Crystal record: CrMnO2F2 (Cmmm)

CrMnO2F2 was built from CuMnO2F2 (Cmmm; itself a constructed crystal) by replacing Cu by Cr.

Method
Our DFT code relaxed the cell in r2SCAN+rVV10, with our DFT code's soft PAW datasets, plane waves to 500 eV, Gaussian smearing of 0.1 eV. That geometry also served for RPA@r2SCAN (VASP). A copy was also relaxed with rVV10 (our DFT code).

Computing times, on virtual CPUs of a shared AMD EPYC server
Method | k-points | One run
r2SCAN+rVV10 (our DFT code) | 8×8×12 | 91 s on 1 CPU
r2SCAN+rVV10 (VASP) | 8×8×12 | not given
rVV10 (our DFT code) | 8×8×12 | 45 s on 1 CPU
MS-PBEl (VASP) | 8×8×12 | not given
r2SCAN (our DFT code) | 8×8×12 | 44 s on 1 CPU
HSE06 (our DFT code) | 7×7×10 | 70 s on 6 CPUs
RPA@r2SCAN (VASP) | n/a | not given
PBEsol+DMFT (w2dynamics) | 16×10×10 | not given
One run is the wall time to compute the 6-atom cell from scratch, at fixed geometry with those k-points, plus any analysis of its bands, orbitals and charges, which differs between methods. The RPA's time for a cell covers about twenty starts of its program, on the primitive cell and several k-meshes, which count as one run. DMFT's k-points and times are for primitive cells, which can have fewer atoms, and one run covers its bands and all the iterations of its loop.

A machine-learned potential finds that this structure, once disturbed, distorts and gains at least 15 meV per atom. r2SCAN+rVV10 often misses the gap of magnetic compounds like this one. The formation energy's elemental references include antiferromagnetic fcc Mn. The RPA's numerical error is about 5 meV per atom in a crystal with a clear gap and 15 in one without (40 in a magnetic metal), or at times three times that, so it doesn't resolve smaller differences. Its formation energies count from magnetic elements whose own energies can be 0.1 to 0.2 eV per atom off. The density of states is a broadened average over interpolated bands, and can be 20% or more from the value at the Fermi level itself. The spins were started parallel, and another order may lie lower.

Structure
The crystal is orthorhombic (Cmmm). Its primitive cell in extended XYZ format, in Å:
6
Lattice="3.0618 -3.3542 0 3.0618 3.3542 0 0 0 3.0565" pbc="T T T"
O 1.226 0 1.528
O 4.898 0 1.528
F 3.062 -1.372 0
F 3.062 1.372 0
Mn 3.062 0 1.528
Cr 0 0 0

Stability
At 0 K, rVV10 finds it unstable against strain.

Properties
Formation energy (eV/atom): r2SCAN+rVV10 gives −2.568, rVV10 gives −2.236, RPA@r2SCAN gives −2.369
Spin moment per atom (μB): r2SCAN+rVV10 gives 1.17, rVV10 gives 1.17
Volume per atom (Å³): r2SCAN+rVV10 gives 10.46, rVV10 gives 10.94
Density of states at E_F (states/eV per atom): r2SCAN+rVV10 gives 0.08, rVV10 gives 0.27

It has no band gap in r2SCAN+rVV10, and the states at the Fermi level are mainly O p and Cr d. Dynamical mean-field theory (PBEsol+DMFT in w2dynamics; U = 5.7 eV and J = 0.7 eV on Cr d; U = 6.8 eV and J = 0.76 eV on Mn d; a static U of 12 eV on F p and 8 eV on O p) describes the paramagnet at 600 K. Such results depend on U and J, and a gap is typically 0.6 eV off. The paramagnet is an insulator, whose states are 61% Mn and Cr d just below the gap and 84% just above. It has a gap of about 1.8 eV and unscreened d moments of up to 3.9 μB.